Relaxed crystal structures

NiOsSb6 (C2/m), relaxed in r2SCAN+rVV10:
{"group": "C2/m", "cell": {"a": 12.935, "b": 9.236, "c": 9.198, "beta": 134.65}, "sites": [["Ni", "4e", 0.25, 0.25, 0], ["Os", "4f", 0.25, 0.25, 0.5], ["Sb", "4i", 0.1536, 0, 0.3195], ["Sb", "4i", 0.1574, 0, 0.9973], ["Sb", "8j", 0.0033, 0.338, 0.6591], ["Sb", "8j", 0.1627, 0.3443, 0.1605]]}

NiRhSb6 (C2/m), relaxed in r2SCAN+rVV10:
{"group": "C2/m", "cell": {"a": 13.023, "b": 9.231, "c": 9.209, "beta": 134.99}, "sites": [["Ni", "4e", 0.25, 0.25, 0], ["Rh", "4f", 0.25, 0.25, 0.5], ["Sb", "4i", 0.1531, 0, 0.312], ["Sb", "4i", 0.1589, 0, 0.9951], ["Sb", "8j", 0.0038, 0.3383, 0.6604], ["Sb", "8j", 0.1617, 0.3438, 0.1581]]}

NiIrSb6 (C2/m), relaxed in r2SCAN+rVV10:
{"group": "C2/m", "cell": {"a": 13.063, "b": 9.243, "c": 9.227, "beta": 135.09}, "sites": [["Ni", "4e", 0.25, 0.25, 0], ["Ir", "4f", 0.25, 0.25, 0.5], ["Sb", "4i", 0.1514, 0, 0.31], ["Sb", "4i", 0.1593, 0, 0.9957], ["Sb", "8j", 0.0042, 0.3382, 0.6602], ["Sb", "8j", 0.1617, 0.3443, 0.1573]]}

CoNiSb6 (C2/m), relaxed in r2SCAN+rVV10:
{"group": "C2/m", "cell": {"a": 12.808, "b": 9.083, "c": 9.081, "beta": 134.83}, "sites": [["Co", "4e", 0.25, 0.25, 0], ["Ni", "4f", 0.25, 0.25, 0.5], ["Sb", "4i", 0.1621, 0, 0.321], ["Sb", "4i", 0.1674, 0, 0.0095], ["Sb", "8j", 0.0023, 0.3414, 0.8375], ["Sb", "8j", 0.1586, 0.1649, 0.6613]]}

OsPdSb6 (C2/m), relaxed in r2SCAN+rVV10:
{"group": "C2/m", "cell": {"a": 13.226, "b": 9.341, "c": 9.342, "beta": 134.99}, "sites": [["Os", "4e", 0.25, 0.25, 0], ["Pd", "4f", 0.25, 0.25, 0.5], ["Sb", "4i", 0.1516, 0, 0.3043], ["Sb", "4i", 0.1683, 0, 0.0145], ["Sb", "8j", 0.0038, 0.3462, 0.8446], ["Sb", "8j", 0.153, 0.1593, 0.6568]]}

NiRhAs6 (C2/m), relaxed in r2SCAN+rVV10:
{"group": "C2/m", "cell": {"a": 11.864, "b": 8.399, "c": 8.394, "beta": 134.94}, "sites": [["Ni", "4e", 0.25, 0.25, 0], ["Rh", "4f", 0.25, 0.25, 0.5], ["As", "4i", 0.1491, 0, 0.2932], ["As", "4i", 0.1551, 0, 0.0042], ["As", "8j", 0.0043, 0.3525, 0.8518], ["As", "8j", 0.1479, 0.1527, 0.6525]]}

NiPdSb6 (C2/m), relaxed in r2SCAN+rVV10:
{"group": "C2/m", "cell": {"a": 13.135, "b": 9.296, "c": 9.305, "beta": 134.85}, "sites": [["Ni", "4e", 0.25, 0.25, 0], ["Pd", "4f", 0.25, 0.25, 0.5], ["Sb", "4i", 0.1518, 0, 0.3044], ["Sb", "4i", 0.1601, 0, 0.9954], ["Sb", "8j", 0.0079, 0.3411, 0.6643], ["Sb", "8j", 0.1586, 0.3437, 0.1513]]}

NiRhSb6 (C2/m), relaxed in PBEsol:
{"group": "C2/m", "cell": {"a": 12.966, "b": 9.198, "c": 9.177, "beta": 134.93}, "sites": [["Ni", "4e", 0.25, 0.25, 0], ["Rh", "4f", 0.25, 0.25, 0.5], ["Sb", "4i", 0.1539, 0, 0.3124], ["Sb", "4i", 0.1601, 0, 0.9954], ["Sb", "8j", 0.0041, 0.3381, 0.6616], ["Sb", "8j", 0.1618, 0.3428, 0.1582]]}

NiOsSb6 (C2/m), relaxed in PBEsol:
{"group": "C2/m", "cell": {"a": 12.891, "b": 9.214, "c": 9.171, "beta": 134.62}, "sites": [["Ni", "4e", 0.25, 0.25, 0], ["Os", "4f", 0.25, 0.25, 0.5], ["Sb", "4i", 0.1541, 0, 0.3193], ["Sb", "4i", 0.1585, 0, 0.9977], ["Sb", "8j", 0.0039, 0.3379, 0.6605], ["Sb", "8j", 0.1627, 0.3435, 0.1602]]}
